Relaxed crystal structures

WAl2As4 (P63/mmc), relaxed in r2SCAN+rVV10:
{"group": "P6_3/mmc", "cell": {"a": 3.783, "c": 24.019}, "sites": [["W", "2b", 0, 0, 0.25], ["Al", "4f", "1/3", "2/3", 0.0897], ["As", "4e", 0, 0, 0.0503], ["As", "4f", "1/3", "2/3", 0.1904]]}

WAl2As4 (I-4), relaxed in r2SCAN+rVV10:
{"group": "I-4", "cell": {"a": 5.539, "c": 10.93}, "sites": [["W", "2a", 0, 0, 0], ["Al", "2b", 0, 0, 0.5], ["Al", "2c", 0, 0.5, 0.25], ["As", "8g", 0.2596, 0.2265, 0.1312]]}

WAl2As4 (P1), relaxed in r2SCAN+rVV10:
{"group": "P1", "cell": {"a": 6.751, "b": 3.821, "c": 11.642, "alpha": 95.83, "beta": 87.77, "gamma": 71.7}, "sites": [["W", "1a", 0.2018, 0.913, 0.0403], ["W", "1a", 0.829, 0.0825, 0.9519], ["As", "1a", 0.5077, 0.2867, 0.1023], ["As", "1a", 0.564, 0.7185, 0.9005], ["As", "1a", 0.9181, 0.5922, 0.1068], ["As", "1a", 0.1201, 0.4178, 0.889], ["Al", "1a", 0.549, 0.8052, 0.2415], ["As", "1a", 0.1661, 0.0251, 0.2714], ["Al", "1a", 0.051, 0.6271, 0.3851], ["As", "1a", 0.6813, 0.7743, 0.4353], ["Al", "1a", 0.5649, 0.3697, 0.5503], ["As", "1a", 0.1933, 0.6773, 0.5752], ["Al", "1a", 0.0584, 0.2936, 0.6844], ["As", "1a", 0.7126, 0.2463, 0.7381]]}

WAl2As4 (P1), relaxed in r2SCAN+rVV10:
{"group": "P1", "cell": {"a": 6.752, "b": 3.807, "c": 57.324, "alpha": 89.4, "beta": 89.28, "gamma": 73.46}, "sites": [["W", "1a", 0.197, 0.9, 0.0085], ["W", "1a", 0.8004, 0.1003, 0.9927], ["W", "1a", 0.27, 0.3489, 0.0858], ["W", "1a", 0.8745, 0.5485, 0.0691], ["W", "1a", 0.3425, 0.8, 0.1626], ["W", "1a", 0.9466, 0.0009, 0.1457], ["W", "1a", 0.4145, 0.2522, 0.2397], ["W", "1a", 0.0166, 0.454, 0.2225], ["W", "1a", 0.4718, 0.7115, 0.3169], ["W", "1a", 0.0886, 0.9062, 0.2984], ["As", "1a", 0.471, 0.2661, 0.0187], ["As", "1a", 0.5377, 0.7446, 0.9814], ["As", "1a", 0.5443, 0.7099, 0.0957], ["As", "1a", 0.5987, 0.1876, 0.0589], ["As", "1a", 0.6171, 0.1609, 0.1725], ["As", "1a", 0.6716, 0.6403, 0.1358], ["As", "1a", 0.6874, 0.614, 0.2497], ["As", "1a", 0.7418, 0.0932, 0.2127], ["As", "1a", 0.7806, 0.0561, 0.3288], ["As", "1a", 0.8103, 0.547, 0.29], ["As", "1a", 0.9191, 0.5378, 0.0236], ["As", "1a", 0.076, 0.4691, 0.9784], ["As", "1a", 0.9884, 0.9877, 0.0999], ["As", "1a", 0.1545, 0.9128, 0.0547], ["As", "1a", 0.0601, 0.4391, 0.1767], ["As", "1a", 0.2289, 0.3617, 0.1316], ["As", "1a", 0.1279, 0.8933, 0.2532], ["As", "1a", 0.3004, 0.8142, 0.2084], ["As", "1a", 0.1876, 0.3519, 0.3294], ["As", "1a", 0.3777, 0.2637, 0.2859], ["Al", "1a", 0.8446, 0.5195, 0.3575], ["Al", "1a", 0.3701, 0.2519, 0.3868], ["Al", "1a", 0.9062, 0.9799, 0.4188], ["Al", "1a", 0.4434, 0.7069, 0.4486], ["Al", "1a", 0.9808, 0.4337, 0.4799], ["Al", "1a", 0.5173, 0.1611, 0.5102], ["Al", "1a", 0.0543, 0.888, 0.5412], ["Al", "1a", 0.591, 0.6154, 0.5717], ["Al", "1a", 0.1279, 0.3423, 0.6025], ["Al", "1a", 0.6646, 0.0699, 0.6331], ["Al", "1a", 0.2015, 0.7963, 0.6639], ["Al", "1a", 0.7381, 0.5247, 0.6945], ["Al", "1a", 0.2752, 0.2498, 0.7254], ["Al", "1a", 0.8115, 0.9803, 0.7559], ["Al", "1a", 0.3488, 0.7018, 0.7869], ["Al", "1a", 0.8849, 0.4386, 0.8171], ["Al", "1a", 0.4229, 0.1488, 0.8485], ["Al", "1a", 0.9582, 0.904, 0.8783], ["Al", "1a", 0.4924, 0.5831, 0.9106], ["Al", "1a", -0.0034, 0.4202, 0.9376], ["As", "1a", 0.4705, 0.7048, 0.3634], ["As", "1a", 1.0061, 0.4332, 0.3956], ["As", "1a", 0.5377, 0.163, 0.4249], ["As", "1a", 0.0766, 0.8891, 0.4564], ["As", "1a", 0.6122, 0.617, 0.4866], ["As", "1a", 0.1499, 0.3436, 0.5177], ["As", "1a", 0.6861, 0.0712, 0.5481], ["As", "1a", 0.2233, 0.7979, 0.579], ["As", "1a", 0.7598, 0.5256, 0.6096], ["As", "1a", 0.2968, 0.252, 0.6404], ["As", "1a", 0.8334, 0.9802, 0.671], ["As", "1a", 0.3704, 0.7057, 0.7018], ["As", "1a", 0.9069, 0.4357, 0.7323], ["As", "1a", 0.444, 0.1579, 0.7633], ["As", "1a", 0.9804, 0.8934, 0.7937], ["As", "1a", 0.5177, 0.606, 0.8249], ["As", "1a", 0.0538, 0.3576, 0.8549], ["As", "1a", 0.5915, 0.0414, 0.8867], ["As", "1a", 0.1255, 0.8524, 0.9161], ["As", "1a", 0.6559, 0.3433, 0.9482]]}

WAl2As4 (P1), relaxed in r2SCAN+rVV10:
{"group": "P1", "cell": {"a": 6.779, "b": 6.843, "c": 25.805, "alpha": 94.95, "beta": 92.15, "gamma": 74.05}, "sites": [["W", "1a", 0.946, 0.207, 0.0193], ["W", "1a", 0.4442, 0.2174, 0.0205], ["W", "1a", 0.0463, 0.7849, 0.9759], ["W", "1a", 0.5427, 0.7855, 0.9787], ["W", "1a", 0.1838, 0.3483, 0.1869], ["W", "1a", 0.6706, 0.3435, 0.1857], ["W", "1a", 0.2934, 0.9245, 0.1588], ["W", "1a", 0.7695, 0.9181, 0.1594], ["As", "1a", 0.1185, 0.5064, 0.0401], ["As", "1a", 0.6231, 0.502, 0.0395], ["As", "1a", 0.8663, 0.4947, 0.9473], ["As", "1a", 0.3714, 0.489, 0.9492], ["As", "1a", 0.2737, 0.9342, 0.0508], ["As", "1a", 0.7628, 0.9332, 0.0513], ["As", "1a", 0.7147, 0.0567, 0.947], ["As", "1a", 0.2299, 0.078, 0.9465], ["As", "1a", 0.3641, 0.6215, 0.2245], ["As", "1a", 0.8643, 0.6196, 0.2245], ["As", "1a", 0.1029, 0.6502, 0.1319], ["As", "1a", 0.6027, 0.6359, 0.1301], ["As", "1a", 0.4914, 0.1087, 0.2323], ["As", "1a", 0.9883, 0.1138, 0.2258], ["As", "1a", 0.9612, 0.1935, 0.1199], ["As", "1a", 0.4577, 0.1949, 0.119], ["Al", "1a", 0.3805, 0.0615, 0.3211], ["Al", "1a", 0.8366, 0.5647, 0.3162], ["Al", "1a", 0.8676, 0.0797, 0.3974], ["Al", "1a", 0.3477, 0.5886, 0.3983], ["Al", "1a", 0.3682, 0.1111, 0.4761], ["Al", "1a", 0.8593, 0.6082, 0.4759], ["Al", "1a", 0.8697, 0.1323, 0.5546], ["Al", "1a", 0.3674, 0.6365, 0.5555], ["Al", "1a", 0.3713, 0.1609, 0.6327], ["Al", "1a", 0.8746, 0.6564, 0.6344], ["Al", "1a", 0.8718, 0.1775, 0.7121], ["Al", "1a", 0.382, 0.6881, 0.7134], ["Al", "1a", 0.3652, 0.2111, 0.7872], ["Al", "1a", 0.8907, 0.6982, 0.793], ["Al", "1a", 0.8684, 0.2228, 0.8715], ["Al", "1a", 0.423, 0.7627, 0.8736], ["As", "1a", 0.462, 0.6923, 0.32], ["As", "1a", 0.0049, 0.1921, 0.3211], ["As", "1a", -0.0258, 0.7081, 0.3958], ["As", "1a", 0.4965, 0.2196, 0.3989], ["As", "1a", 0.4846, 0.7387, 0.4761], ["As", "1a", -0.0061, 0.2353, 0.4758], ["As", "1a", -0.0081, 0.7588, 0.5547], ["As", "1a", 0.4952, 0.2635, 0.5544], ["As", "1a", 0.4996, 0.7887, 0.6338], ["As", "1a", -0.0037, 0.2825, 0.6336], ["As", "1a", 0.0072, 0.8052, 0.7135], ["As", "1a", 0.4982, 0.3154, 0.7106], ["As", "1a", 0.5195, 0.8477, 0.7901], ["As", "1a", 0.9938, 0.3244, 0.7917], ["As", "1a", 1.0406, 0.8374, 0.8718], ["As", "1a", 0.5005, 0.391, 0.858]]}

WAl2As4 (P1), relaxed in r2SCAN+rVV10:
{"group": "P1", "cell": {"a": 6.761, "b": 6.86, "c": 26.299, "alpha": 97.1, "beta": 90.29, "gamma": 74.1}, "sites": [["W", "1a", 0.055, 0.301, 0.0989], ["W", "1a", 0.5414, 0.2954, 0.097], ["W", "1a", 0.1688, 0.8737, 0.0716], ["W", "1a", 0.6437, 0.8655, 0.0717], ["W", "1a", 0.9573, 0.7054, 0.9024], ["W", "1a", 0.4533, 0.7, 0.9003], ["W", "1a", 0.8545, 0.1336, 0.9284], ["W", "1a", 0.34, 0.1303, 0.9285], ["As", "1a", 0.2289, 0.5816, 0.1356], ["As", "1a", 0.7275, 0.5789, 0.1356], ["As", "1a", 0.9842, 0.5916, 0.0457], ["As", "1a", 0.4817, 0.5767, 0.0424], ["As", "1a", 0.3553, 0.0709, 0.1433], ["As", "1a", 0.8519, 0.072, 0.1364], ["As", "1a", 0.8446, 0.1364, 0.032], ["As", "1a", 0.3398, 0.1362, 0.0309], ["As", "1a", 0.7837, 0.4179, 0.8611], ["As", "1a", 0.2711, 0.424, 0.8655], ["As", "1a", 0.0207, 0.4227, 0.957], ["As", "1a", 0.5204, 0.4131, 0.9538], ["As", "1a", 0.6515, 0.9252, 0.8603], ["As", "1a", 0.1501, 0.9402, 0.8597], ["As", "1a", 0.1644, 0.8668, 0.9686], ["As", "1a", 0.6593, 0.8645, 0.9677], ["Al", "1a", 0.2277, 0.04, 0.2308], ["Al", "1a", 0.6847, 0.5411, 0.2259], ["Al", "1a", 0.702, 0.0729, 0.3058], ["Al", "1a", 0.1811, 0.5813, 0.3067], ["Al", "1a", 0.1892, 0.1185, 0.3837], ["Al", "1a", 0.6781, 0.6163, 0.3828], ["Al", "1a", 0.6782, 0.1569, 0.461], ["Al", "1a", 0.1707, 0.6576, 0.4614], ["Al", "1a", 0.6614, 0.3284, 0.7732], ["Al", "1a", 0.1191, 0.807, 0.7704], ["Al", "1a", 0.1555, 0.2722, 0.6939], ["Al", "1a", 0.6346, 0.7748, 0.6931], ["Al", "1a", 0.6606, 0.2374, 0.6166], ["Al", "1a", 0.1499, 0.7341, 0.6165], ["Al", "1a", 0.1686, 0.1962, 0.5387], ["Al", "1a", 0.6616, 0.6966, 0.5384], ["As", "1a", 0.3092, 0.6715, 0.2299], ["As", "1a", 0.8513, 0.1704, 0.2305], ["As", "1a", 0.8076, 0.7016, 0.3042], ["As", "1a", 0.3298, 0.2131, 0.3076], ["As", "1a", 0.3028, 0.7464, 0.3837], ["As", "1a", 0.8144, 0.2444, 0.3832], ["As", "1a", 0.7951, 0.7836, 0.4604], ["As", "1a", 0.3029, 0.2854, 0.4613], ["As", "1a", 0.7442, 0.9541, 0.7689], ["As", "1a", 0.2848, 0.4372, 0.7697], ["As", "1a", 0.2606, 0.9011, 0.6946], ["As", "1a", 0.7828, 0.4068, 0.6934], ["As", "1a", 0.7746, 0.8646, 0.6163], ["As", "1a", 0.2859, 0.3624, 0.6161], ["As", "1a", 0.2857, 0.8237, 0.5391], ["As", "1a", 0.7933, 0.3244, 0.5387]]}

WAl2As4 (Cm), relaxed in r2SCAN+rVV10:
{"group": "Cm", "cell": {"a": 13.035, "b": 3.768, "c": 63.415, "beta": 91.51}, "sites": [["W", "2a", 0.1003, 0, 0.0077], ["W", "2a", 0.8982, 0, 0.9928], ["W", "2a", 0.6494, 0, 0.0772], ["W", "2a", 0.4481, 0, 0.0622], ["W", "2a", 0.1984, 0, 0.1467], ["W", "2a", 0.997, 0, 0.1316], ["W", "2a", 0.7474, 0, 0.2165], ["W", "2a", 0.545, 0, 0.201], ["W", "2a", 0.2885, 0, 0.2864], ["W", "2a", 0.0937, 0, 0.2698], ["W", "2a", 0.5398, 0, 0.939], ["As", "2a", 0.7385, 0, 0.0164], ["As", "2a", 0.2582, 0, 0.9822], ["As", "2a", 0.289, 0, 0.0862], ["As", "2a", 0.808, 0, 0.0529], ["As", "2a", 0.8379, 0, 0.1558], ["As", "2a", 0.3575, 0, 0.1226], ["As", "2a", 0.386, 0, 0.2256], ["As", "2a", 0.9055, 0, 0.1922], ["As", "2a", 0.9452, 0, 0.2972], ["As", "2a", 0.4526, 0, 0.2621], ["As", "2a", 0.4623, 0, 0.0208], ["As", "2a", 0.5297, 0, 0.9796], ["As", "2a", 0.0102, 0, 0.0901], ["As", "2a", 0.0874, 0, 0.0493], ["As", "2a", 0.5592, 0, 0.1596], ["As", "2a", 0.6363, 0, 0.1187], ["As", "2a", 0.1062, 0, 0.2289], ["As", "2a", 0.1849, 0, 0.1882], ["As", "2a", 0.6488, 0, 0.298], ["As", "2a", 0.736, 0, 0.2583], ["As", "2a", 0.9099, 0, 0.9513], ["As", "2a", 0.1816, 0, 0.9457], ["Al", "2a", 0.4831, 0, 0.3234], ["Al", "2a", 0.7502, 0, 0.3498], ["Al", "2a", 0.0233, 0, 0.3788], ["Al", "2a", 0.2965, 0, 0.4058], ["Al", "2a", 0.5699, 0, 0.4341], ["Al", "2a", 0.8428, 0, 0.4615], ["Al", "2a", 0.116, 0, 0.4896], ["Al", "2a", 0.389, 0, 0.5172], ["Al", "2a", 0.6621, 0, 0.5451], ["Al", "2a", 0.9352, 0, 0.5728], ["Al", "2a", 0.2082, 0, 0.6007], ["Al", "2a", 0.4814, 0, 0.6285], ["Al", "2a", 0.7543, 0, 0.6562], ["Al", "2a", 0.0276, 0, 0.6841], ["Al", "2a", 0.3004, 0, 0.7117], ["Al", "2a", 0.5738, 0, 0.7398], ["Al", "2a", 0.8464, 0, 0.7672], ["Al", "2a", 0.1202, 0, 0.7955], ["Al", "2a", 0.3922, 0, 0.8225], ["Al", "2a", 0.6671, 0, 0.8516], ["Al", "2a", 0.9352, 0, 0.8771], ["Al", "2a", 0.2101, 0, 0.9075], ["As", "2a", 0.298, 0, 0.3284], ["As", "2a", 0.5706, 0, 0.3577], ["As", "2a", 0.8408, 0, 0.3841], ["As", "2a", 0.1151, 0, 0.4127], ["As", "2a", 0.3874, 0, 0.44], ["As", "2a", 0.661, 0, 0.4681], ["As", "2a", 0.9337, 0, 0.4957], ["As", "2a", 0.207, 0, 0.5237], ["As", "2a", 0.48, 0, 0.5513], ["As", "2a", 0.7531, 0, 0.5792], ["As", "2a", 0.0262, 0, 0.607], ["As", "2a", 0.2992, 0, 0.6347], ["As", "2a", 0.5723, 0, 0.6626], ["As", "2a", 0.8454, 0, 0.6903], ["As", "2a", 0.1185, 0, 0.7182], ["As", "2a", 0.3915, 0, 0.7458], ["As", "2a", 0.6648, 0, 0.774], ["As", "2a", 0.9375, 0, 0.8012], ["As", "2a", 0.2111, 0, 0.8298], ["As", "2a", 0.4839, 0, 0.8564], ["As", "2a", 0.7578, 0, 0.886], ["As", "2a", 0.0244, 0, 0.9108]]}

WAl2As4 (P21), relaxed in r2SCAN+rVV10:
{"group": "P2_1", "cell": {"a": 5.956, "b": 5.296, "c": 44.688, "beta": 88.08}, "sites": [["W", "2a", 0.8245, 0.5104, 0.0066], ["W", "2a", 0.3019, 0.0092, 0.0647], ["W", "2a", 0.9529, 0.5088, 0.0778], ["W", "2a", 0.4271, 0, 0.135], ["W", "2a", 0.091, 0.5012, 0.15], ["As", "2a", 0.4465, 0.2998, 0.0214], ["As", "2a", 0.6815, 0.7997, 0.0502], ["As", "2a", 0.9371, 0.1373, 0.0402], ["As", "2a", 0.1905, 0.6372, 0.031], ["As", "2a", 0.5764, 0.2968, 0.0928], ["As", "2a", 0.8115, 0.7906, 0.123], ["As", "2a", 0.0632, 0.1365, 0.1113], ["As", "2a", 0.3203, 0.6342, 0.1019], ["As", "2a", 0.7021, 0.2917, 0.1686], ["As", "2a", 0.1329, 0.0411, 0.1777], ["As", "2a", 0.4516, 0.6587, 0.177], ["Al", "2a", 0.5511, 0.0285, 0.2112], ["Al", "2a", 1.0785, 0.5589, 0.209], ["As", "2a", 0.8134, 0.7914, 0.2426], ["As", "2a", 0.3078, 0.2979, 0.2436], ["Al", "2a", 1.0546, 0.041, 0.2752], ["Al", "2a", 0.5578, 0.5409, 0.2754], ["As", "2a", 0.2986, 0.7924, 0.3072], ["As", "2a", 0.798, 0.2903, 0.3074], ["Al", "2a", 0.5394, 0.0415, 0.3395], ["Al", "2a", 1.0411, 0.5414, 0.3393], ["As", "2a", 0.7823, 0.7909, 0.3715], ["As", "2a", 0.2819, 0.2917, 0.3716], ["Al", "2a", 1.0239, 0.0411, 0.4036], ["Al", "2a", 0.5244, 0.5414, 0.4037], ["As", "2a", 0.2661, 0.7913, 0.4358], ["As", "2a", 0.7661, 0.2911, 0.4358], ["Al", "2a", 0.5079, 0.0412, 0.4679], ["Al", "2a", 1.0082, 0.5411, 0.4679], ["As", "2a", 0.75, 0.7912, 0.5]]}

WAl2As4 (P21), relaxed in r2SCAN+rVV10:
{"group": "P2_1", "cell": {"a": 5.964, "b": 5.424, "c": 44.214, "beta": 93.15}, "sites": [["W", "2a", 0.2597, 0.0078, 0.0291], ["W", "2a", 0.9137, 0.509, 0.0425], ["W", "2a", 0.4288, 0.007, 0.1], ["W", "2a", 0.0881, 0.5066, 0.1139], ["W", "2a", 0.6105, -0.0117, 0.1684], ["As", "2a", 0.3715, 0.3006, 0.9858], ["As", "2a", 0.8786, 0.1371, 0.0047], ["As", "2a", 0.5455, 0.2993, 0.0572], ["As", "2a", 0.7982, 0.801, 0.0848], ["As", "2a", 0.0489, 0.1367, 0.0761], ["As", "2a", 0.2962, 0.6361, 0.0669], ["As", "2a", 0.7159, 0.3053, 0.1293], ["As", "2a", 0.9585, 0.8154, 0.1534], ["As", "2a", 0.2386, 0.145, 0.1502], ["As", "2a", 0.4692, 0.6436, 0.1371], ["Al", "2a", 0.1228, 0.4906, 0.187], ["As", "2a", 0.8556, 0.2223, 0.2108], ["As", "2a", 0.404, 0.7586, 0.212], ["Al", "2a", 0.1424, 0.993, 0.243], ["Al", "2a", 0.6477, 0.4925, 0.2442], ["As", "2a", 0.4044, 0.2437, 0.2754], ["As", "2a", 0.9126, 0.7412, 0.2758], ["Al", "2a", 0.6706, 0.9925, 0.3072], ["Al", "2a", 0.1727, 0.4925, 0.3081], ["As", "2a", 0.9333, 0.2417, 0.3396], ["As", "2a", 0.4361, 0.7434, 0.3398], ["Al", "2a", 0.1974, 0.9926, 0.3717], ["Al", "2a", 0.6982, 0.4925, 0.3718], ["As", "2a", 0.4604, 0.2428, 0.4038], ["As", "2a", 0.9612, 0.7424, 0.4038], ["Al", "2a", 0.7238, 0.9926, 0.4358], ["Al", "2a", 0.2241, 0.4926, 0.4359], ["As", "2a", 0.9868, 0.2425, 0.4679], ["As", "2a", 0.4871, 0.7427, 0.4679], ["Al", "2a", 0.2499, 0.9926, 0.5]]}

WAl2As4 (P1), relaxed in r2SCAN+rVV10:
{"group": "P1", "cell": {"a": 6.825, "b": 6.85, "c": 32.429, "alpha": 96.48, "beta": 89.7, "gamma": 73.04}, "sites": [["W", "1a", 0.317, 0.086, 0.8428], ["W", "1a", 0.6574, 0.1524, 0.9068], ["W", "1a", 0.0019, 0.2223, 0.9765], ["W", "1a", 0.355, 0.291, 0.0454], ["W", "1a", 0.6928, 0.3503, 0.1105], ["W", "1a", 0.6558, 1.0003, 0.1491], ["W", "1a", 0.3024, 0.9373, 0.0855], ["W", "1a", 0.9625, 0.8628, 0.013], ["W", "1a", 0.612, 0.7938, 0.943], ["W", "1a", 0.2753, 0.733, 0.8746], ["As", "1a", 0.0885, 0.4565, 0.8518], ["As", "1a", 0.4314, 0.5136, 0.9308], ["As", "1a", 0.7729, 0.5834, 0.0004], ["As", "1a", 0.1172, 0.6547, 0.0733], ["As", "1a", 0.4548, 0.7151, 0.1465], ["As", "1a", 0.8705, 0.632, 0.1279], ["As", "1a", 0.5335, 0.5787, 0.0568], ["As", "1a", 0.1929, 0.5029, 0.9875], ["As", "1a", 0.8569, 0.4279, 0.9139], ["As", "1a", 0.4993, 0.3553, 0.8448], ["As", "1a", 0.9654, 0.005, 0.8462], ["As", "1a", 0.2975, 0.0788, 0.9205], ["As", "1a", 0.6469, 0.1447, 0.9868], ["As", "1a", -0.0037, 0.2129, 0.0572], ["As", "1a", 0.3421, 0.2926, 0.1275], ["As", "1a", -0.0155, 0.0992, 0.1468], ["As", "1a", 0.6612, 1.0024, 0.0704], ["As", "1a", 0.3185, 0.942, 0.0027], ["As", "1a", 0.9708, 0.8725, 0.9315], ["As", "1a", 0.6315, 0.8048, 0.861], ["As", "1a", 0.8895, 0.6946, 0.2117], ["As", "1a", 0.4273, 0.176, 0.2161], ["As", "1a", 0.378, 0.7085, 0.2798], ["As", "1a", 0.9088, 0.2301, 0.2738], ["As", "1a", 0.8757, 0.7616, 0.3383], ["As", "1a", 0.3866, 0.2545, 0.3405], ["As", "1a", 0.3651, 0.7928, 0.4027], ["As", "1a", 0.8724, 0.297, 0.4013], ["As", "1a", 0.8548, 0.8324, 0.4643], ["As", "1a", 0.3579, 0.3323, 0.466], ["As", "1a", 0.3425, 0.8688, 0.527], ["As", "1a", 0.8452, 0.369, 0.5276], ["As", "1a", 0.8303, 0.904, 0.5897], ["As", "1a", 0.3328, 0.4101, 0.5924], ["As", "1a", 0.3171, 0.9456, 0.6508], ["As", "1a", 0.8198, 0.4399, 0.6537], ["As", "1a", 0.8021, 0.9671, 0.714], ["As", "1a", 0.3087, 0.4947, 0.7211], ["As", "1a", 0.2867, 1.0126, 0.7669], ["As", "1a", 0.7982, 0.507, 0.781], ["Al", "1a", 1.0527, 0.3092, 0.209], ["Al", "1a", 0.5167, 0.8095, 0.2207], ["Al", "1a", 0.5349, 0.3382, 0.2785], ["Al", "1a", 1.0083, 0.8571, 0.2753], ["Al", "1a", 1.0124, 0.3871, 0.3385], ["Al", "1a", 0.501, 0.8813, 0.3404], ["Al", "1a", 0.4968, 0.4196, 0.4032], ["Al", "1a", 0.9909, 0.9225, 0.4015], ["Al", "1a", 0.983, 0.4584, 0.4648], ["Al", "1a", 0.4801, 0.9578, 0.4648], ["Al", "1a", 0.4697, 0.4963, 0.5291], ["Al", "1a", 0.9681, 0.9946, 0.5273], ["Al", "1a", 0.9574, 0.5305, 0.5909], ["Al", "1a", 0.4562, 1.0339, 0.589], ["Al", "1a", 0.4441, 0.5756, 0.6563], ["Al", "1a", 0.9432, 1.0659, 0.6526], ["Al", "1a", 0.9323, 0.5951, 0.7177], ["Al", "1a", 0.4367, 1.1199, 0.7104], ["Al", "1a", 0.4127, 0.6592, 0.7887], ["Al", "1a", 0.9141, 1.131, 0.7759]]}

WAl2As4 (Pmn21), relaxed in r2SCAN+rVV10:
{"group": "Pmn2_1", "cell": {"a": 3.818, "b": 26.857, "c": 5.814}, "sites": [["W", "2a", 0, 0.0991, 0], ["W", "2a", 0, 0.8998, 0.01], ["Al", "2a", 0, 0.2398, 0.8194], ["Al", "2a", 0, 0.3886, 0.8279], ["Al", "2a", 0, 0.5375, 0.8274], ["Al", "2a", 0, 0.6859, 0.8315], ["As", "2a", 0, 0.0447, 0.6559], ["As", "2a", 0, 0.1566, 0.6562], ["As", "2a", 0, 0.3147, 0.5827], ["As", "2a", 0, 0.463, 0.5841], ["As", "2a", 0, 0.612, 0.5838], ["As", "2a", 0, 0.7579, 0.5749], ["As", "2a", 0, 0.8478, 0.6582], ["As", "2a", 0, 0.9544, 0.6591]]}

WAl2As4 (Pmn21), relaxed in r2SCAN+rVV10:
{"group": "Pmn2_1", "cell": {"a": 3.818, "b": 67.069, "c": 5.788}, "sites": [["W", "2a", 0, 0, 0.0047], ["W", "2a", 0, 0.0801, 0.005], ["W", "2a", 0, 0.9199, 0.004], ["W", "2a", 0, 0.1598, 0.0004], ["W", "2a", 0, 0.8397, 0.01], ["As", "2a", 0, 0.0219, 0.6565], ["As", "2a", 0, 0.9781, 0.6563], ["As", "2a", 0, 0.0582, 0.6565], ["As", "2a", 0, 0.9418, 0.6559], ["As", "2a", 0, 0.1019, 0.6559], ["As", "2a", 0, 0.898, 0.6567], ["As", "2a", 0, 0.138, 0.6547], ["As", "2a", 0, 0.1829, 0.6559], ["As", "2a", 0, 0.8189, 0.6577], ["As", "2a", 0, 0.8617, 0.659], ["Al", "2a", 0, 0.2163, 0.8192], ["Al", "2a", 0, 0.276, 0.8278], ["Al", "2a", 0, 0.3357, 0.8272], ["Al", "2a", 0, 0.3954, 0.8272], ["Al", "2a", 0, 0.4552, 0.8272], ["Al", "2a", 0, 0.5149, 0.8272], ["Al", "2a", 0, 0.5747, 0.8272], ["Al", "2a", 0, 0.6345, 0.8272], ["Al", "2a", 0, 0.6943, 0.8273], ["Al", "2a", 0, 0.7539, 0.8313], ["As", "2a", 0, 0.2463, 0.583], ["As", "2a", 0, 0.3058, 0.5844], ["As", "2a", 0, 0.3655, 0.5844], ["As", "2a", 0, 0.4253, 0.5844], ["As", "2a", 0, 0.4851, 0.5844], ["As", "2a", 0, 0.5448, 0.5844], ["As", "2a", 0, 0.6046, 0.5844], ["As", "2a", 0, 0.6644, 0.5844], ["As", "2a", 0, 0.7242, 0.5841], ["As", "2a", 0, 0.7829, 0.5756]]}
